Relaxed structures from a DFT study of the surface groups on α-quartz SiO2(0001) with 9.7 F per nm²

They can include metastable forms, forms that only their symmetry keeps from distorting, and reference structures, such as a clean host or a free molecule. Many lattices were held, and may come from another functional. Learned potentials proposed many of the starting structures, and made any amorphous part.

A slab (14 F, 14 H, 70 O and 35 Si atoms), relaxed in r2SCAN+rVV10 with the first 56 atoms held:
133
Lattice="12.8784 0 0 -6.4392 11.153 0 0 0 20" pbc="T T F"
O 4.898 0.035 4.75
H 0.004 0.703 4.759
O 0.299 1.628 4.75
H 8.283 2.296 4.759
O 8.578 3.221 4.75
H 3.683 3.89 4.759
O 3.978 4.815 4.75
H -0.916 5.483 4.759
O -0.621 6.408 4.75
H 7.363 7.076 4.759
O 7.658 8.001 4.75
H 2.764 8.669 4.759
O 3.058 9.595 4.75
H -1.836 10.263 4.759
H 6.634 0.006 4.942
H 2.035 1.599 4.942
H 10.314 3.192 4.942
H 5.714 4.786 4.942
H 1.115 6.379 4.942
H -3.485 7.972 4.942
H 4.794 9.565 4.942
O 7.541 0.274 5.191
O 2.942 1.867 5.191
O -1.658 3.46 5.191
O 6.621 5.053 5.191
O 2.022 6.647 5.191
O -2.578 8.24 5.191
O 5.701 9.833 5.191
Si 4.106 0.968 5.848
Si -0.493 2.562 5.848
Si 7.786 4.155 5.848
Si 3.187 5.748 5.848
Si -1.413 7.341 5.848
Si 6.866 8.935 5.848
Si 2.267 10.528 5.848
O 9.677 0.513 6.447
O 5.077 2.107 6.447
O 0.478 3.7 6.447
O 8.757 5.293 6.447
O 4.157 6.887 6.447
O -0.442 8.48 6.447
O -5.042 10.073 6.447
O -0.869 1.538 7.041
O 7.41 3.131 7.041
O 2.81 4.724 7.041
O -1.789 6.317 7.041
O 6.49 7.911 7.041
O 1.891 9.504 7.041
O -2.709 11.097 7.041
Si 10.744 0.739 7.64
Si 6.144 2.333 7.64
Si 1.545 3.926 7.64
Si -3.054 5.519 7.64
Si 5.224 7.113 7.64
Si 0.625 8.706 7.64
Si -3.974 10.299 7.64
O 6.641 0.92 8.239
O 2.042 2.514 8.24
O 10.321 4.107 8.239
O 5.721 5.7 8.239
O 1.122 7.294 8.239
O -3.477 8.887 8.239
O 4.802 10.481 8.24
O 10.045 1.575 8.837
O 5.446 3.168 8.837
O 0.847 4.761 8.837
O 9.126 6.354 8.837
O 4.527 7.948 8.837
O -0.073 9.541 8.837
O -4.672 11.134 8.837
Si 1.716 1.478 9.438
Si 9.994 3.071 9.437
Si 5.395 4.664 9.438
Si 0.797 6.258 9.438
Si -3.803 7.851 9.438
Si 4.476 9.444 9.438
Si -0.124 11.037 9.438
O 4.849 0.149 10.054
O 0.249 1.742 10.053
O 8.528 3.336 10.052
O 3.928 4.928 10.054
O -0.67 6.522 10.054
O 7.609 8.115 10.054
O 3.01 9.709 10.054
O 7.404 0.078 10.618
O 2.804 1.671 10.618
O -1.795 3.264 10.618
O 6.484 4.858 10.617
O 1.886 6.452 10.618
O -2.713 8.046 10.617
O 5.566 9.638 10.617
Si 4.113 0.967 11.241
Si -0.487 2.559 11.241
Si 7.792 4.153 11.24
Si 3.193 5.746 11.242
Si -1.406 7.341 11.241
Si 6.874 8.932 11.241
Si 2.273 10.527 11.241
O 9.688 0.508 11.848
O 5.088 2.101 11.848
O 0.489 3.693 11.847
O 8.769 5.286 11.847
O 4.17 6.879 11.849
O -0.43 8.474 11.848
O -5.028 10.066 11.848
O -0.867 1.549 12.441
O 7.412 3.143 12.44
O 2.812 4.736 12.441
O -1.787 6.331 12.441
O 6.493 7.923 12.441
O 1.894 9.517 12.441
O -2.706 11.111 12.441
Si 10.807 0.654 12.998
Si 6.208 2.249 12.998
Si 1.607 3.842 12.998
Si -2.991 5.435 12.997
Si 5.289 7.028 12.998
Si 0.689 8.622 12.998
Si -3.909 10.214 12.998
F 6.773 0.836 13.401
F 2.173 2.43 13.405
F 10.455 4.022 13.399
F 5.856 5.615 13.403
F 1.256 7.209 13.403
F -3.342 8.802 13.402
F 4.934 10.394 13.401
F 10.179 1.285 14.284
F 5.579 2.88 14.283
F 0.976 4.475 14.281
F 9.257 6.064 14.282
F 4.66 7.659 14.283
F 0.06 9.253 14.283
F -4.539 10.845 14.283

A slab (14 F, 14 H, 70 O and 35 Si atoms), relaxed in rev-vdW-DF2 with the first 56 atoms held:
133
Lattice="12.8784 0 0 -6.4392 11.153 0 0 0 20" pbc="T T F"
O 4.898 0.035 4.75
H 0.004 0.703 4.759
O 0.299 1.628 4.75
H 8.283 2.296 4.759
O 8.578 3.221 4.75
H 3.683 3.89 4.759
O 3.978 4.815 4.75
H -0.916 5.483 4.759
O -0.621 6.408 4.75
H 7.363 7.076 4.759
O 7.658 8.001 4.75
H 2.764 8.669 4.759
O 3.058 9.595 4.75
H -1.836 10.263 4.759
H 6.634 0.006 4.942
H 2.035 1.599 4.942
H 10.314 3.192 4.942
H 5.714 4.786 4.942
H 1.115 6.379 4.942
H -3.485 7.972 4.942
H 4.794 9.565 4.942
O 7.541 0.274 5.191
O 2.942 1.867 5.191
O -1.658 3.46 5.191
O 6.621 5.053 5.191
O 2.022 6.647 5.191
O -2.578 8.24 5.191
O 5.701 9.833 5.191
Si 4.106 0.968 5.848
Si -0.493 2.562 5.848
Si 7.786 4.155 5.848
Si 3.187 5.748 5.848
Si -1.413 7.341 5.848
Si 6.866 8.935 5.848
Si 2.267 10.528 5.848
O 9.677 0.513 6.447
O 5.077 2.107 6.447
O 0.478 3.7 6.447
O 8.757 5.293 6.447
O 4.157 6.887 6.447
O -0.442 8.48 6.447
O -5.042 10.073 6.447
O -0.869 1.538 7.041
O 7.41 3.131 7.041
O 2.81 4.724 7.041
O -1.789 6.317 7.041
O 6.49 7.911 7.041
O 1.891 9.504 7.041
O -2.709 11.097 7.041
Si 10.744 0.739 7.64
Si 6.144 2.333 7.64
Si 1.545 3.926 7.64
Si -3.054 5.519 7.64
Si 5.224 7.113 7.64
Si 0.625 8.706 7.64
Si -3.974 10.299 7.64
O 6.652 0.91 8.243
O 2.053 2.503 8.243
O 10.332 4.097 8.243
O 5.732 5.69 8.243
O 1.133 7.283 8.243
O -3.466 8.876 8.243
O 4.812 10.47 8.243
O 10.038 1.561 8.86
O 5.439 3.155 8.86
O 0.839 4.748 8.86
O 9.118 6.341 8.86
O 4.518 7.935 8.86
O -0.081 9.528 8.859
O -4.68 11.121 8.86
Si 1.71 1.477 9.462
Si 9.989 3.07 9.462
Si 5.39 4.663 9.462
Si 0.79 6.256 9.462
Si -3.81 7.85 9.462
Si 4.469 9.443 9.462
Si -0.13 11.036 9.461
O 4.828 0.148 10.073
O 0.228 1.742 10.074
O 8.507 3.335 10.074
O 3.908 4.928 10.075
O -0.692 6.522 10.074
O 7.587 8.114 10.073
O 2.988 9.708 10.074
O 7.388 0.092 10.665
O 2.789 1.685 10.665
O -1.811 3.278 10.665
O 6.469 4.872 10.665
O 1.869 6.465 10.665
O -2.731 8.058 10.665
O 5.548 9.651 10.665
Si 4.111 0.974 11.283
Si -0.489 2.567 11.284
Si 7.791 4.161 11.284
Si 3.19 5.754 11.284
Si -1.409 7.347 11.284
Si 6.87 8.939 11.283
Si 2.271 10.534 11.284
O 9.697 0.526 11.883
O 5.098 2.119 11.883
O 0.498 3.712 11.883
O 8.778 5.305 11.884
O 4.178 6.898 11.884
O -0.422 8.493 11.883
O -5.021 10.084 11.883
O -0.85 1.559 12.507
O 7.429 3.152 12.507
O 2.828 4.746 12.508
O -1.77 6.339 12.508
O 6.509 7.931 12.507
O 1.908 9.526 12.508
O -2.691 11.119 12.507
Si 10.805 0.665 13.063
Si 6.206 2.258 13.062
Si 1.606 3.853 13.064
Si -2.993 5.446 13.064
Si 5.287 7.037 13.063
Si 0.685 8.633 13.064
Si -3.913 10.224 13.063
F 6.772 0.835 13.482
F 2.172 2.43 13.486
F 10.452 4.023 13.485
F 5.853 5.613 13.482
F 1.251 7.21 13.486
F -3.347 8.801 13.484
F 4.932 10.395 13.484
F 10.154 1.303 14.351
F 5.555 2.895 14.352
F 0.953 4.491 14.352
F 9.234 6.084 14.353
F 4.637 7.674 14.353
F 0.033 9.272 14.352
F -4.565 10.862 14.352

A slab (14 F, 14 H, 70 O and 35 Si atoms), relaxed in PBEsol with the first 56 atoms held:
133
Lattice="12.8784 0 0 -6.4392 11.153 0 0 0 20" pbc="T T F"
O 4.898 0.035 4.75
H 0.004 0.703 4.759
O 0.299 1.628 4.75
H 8.283 2.296 4.759
O 8.578 3.221 4.75
H 3.683 3.89 4.759
O 3.978 4.815 4.75
H -0.916 5.483 4.759
O -0.621 6.408 4.75
H 7.363 7.076 4.759
O 7.658 8.001 4.75
H 2.764 8.669 4.759
O 3.058 9.595 4.75
H -1.836 10.263 4.759
H 6.634 0.006 4.942
H 2.035 1.599 4.942
H 10.314 3.192 4.942
H 5.714 4.786 4.942
H 1.115 6.379 4.942
H -3.485 7.972 4.942
H 4.794 9.565 4.942
O 7.541 0.274 5.191
O 2.942 1.867 5.191
O -1.658 3.46 5.191
O 6.621 5.053 5.191
O 2.022 6.647 5.191
O -2.578 8.24 5.191
O 5.701 9.833 5.191
Si 4.106 0.968 5.848
Si -0.493 2.562 5.848
Si 7.786 4.155 5.848
Si 3.187 5.748 5.848
Si -1.413 7.341 5.848
Si 6.866 8.935 5.848
Si 2.267 10.528 5.848
O 9.677 0.513 6.447
O 5.077 2.107 6.447
O 0.478 3.7 6.447
O 8.757 5.293 6.447
O 4.157 6.887 6.447
O -0.442 8.48 6.447
O -5.042 10.073 6.447
O -0.869 1.538 7.041
O 7.41 3.131 7.041
O 2.81 4.724 7.041
O -1.789 6.317 7.041
O 6.49 7.911 7.041
O 1.891 9.504 7.041
O -2.709 11.097 7.041
Si 10.744 0.739 7.64
Si 6.144 2.333 7.64
Si 1.545 3.926 7.64
Si -3.054 5.519 7.64
Si 5.224 7.113 7.64
Si 0.625 8.706 7.64
Si -3.974 10.299 7.64
O 6.649 0.919 8.252
O 2.051 2.512 8.252
O 10.33 4.106 8.252
O 5.73 5.699 8.253
O 1.131 7.292 8.252
O -3.469 8.886 8.252
O 4.81 10.479 8.252
O 10.042 1.571 8.85
O 5.443 3.164 8.85
O 0.843 4.758 8.849
O 9.123 6.351 8.85
O 4.523 7.945 8.849
O -0.077 9.537 8.849
O -4.676 11.131 8.849
Si 1.721 1.478 9.462
Si 10.001 3.071 9.462
Si 5.401 4.664 9.463
Si 0.801 6.258 9.462
Si -3.798 7.851 9.462
Si 4.481 9.444 9.462
Si -0.119 11.037 9.462
O 4.848 0.142 10.087
O 0.249 1.737 10.087
O 8.528 3.33 10.088
O 3.929 4.922 10.088
O -0.671 6.516 10.088
O 7.608 8.109 10.087
O 3.009 9.703 10.088
O 7.405 0.08 10.655
O 2.806 1.673 10.656
O -1.793 3.267 10.656
O 6.486 4.859 10.656
O 1.887 6.452 10.656
O -2.713 8.046 10.656
O 5.566 9.639 10.656
Si 4.116 0.96 11.287
Si -0.483 2.554 11.288
Si 7.797 4.147 11.288
Si 3.197 5.739 11.288
Si -1.403 7.334 11.288
Si 6.876 8.926 11.288
Si 2.276 10.521 11.288
O 9.688 0.511 11.902
O 5.089 2.103 11.901
O 0.49 3.697 11.903
O 8.769 5.29 11.904
O 4.17 6.882 11.903
O -0.431 8.478 11.903
O -5.03 10.069 11.903
O -0.858 1.546 12.5
O 7.421 3.138 12.5
O 2.821 4.732 12.501
O -1.778 6.326 12.502
O 6.501 7.918 12.5
O 1.901 9.513 12.501
O -2.698 11.106 12.501
Si 10.804 0.656 13.066
Si 6.205 2.248 13.066
Si 1.606 3.841 13.068
Si -2.993 5.435 13.068
Si 5.286 7.027 13.067
Si 0.685 8.623 13.067
Si -3.913 10.214 13.067
F 6.772 0.832 13.488
F 2.173 2.426 13.49
F 10.454 4.019 13.49
F 5.855 5.611 13.488
F 1.253 7.208 13.49
F -3.344 8.798 13.488
F 4.932 10.392 13.488
F 10.173 1.3 14.356
F 5.573 2.893 14.354
F 0.974 4.486 14.357
F 9.254 6.079 14.358
F 4.655 7.671 14.356
F 0.053 9.268 14.356
F -4.544 10.857 14.357
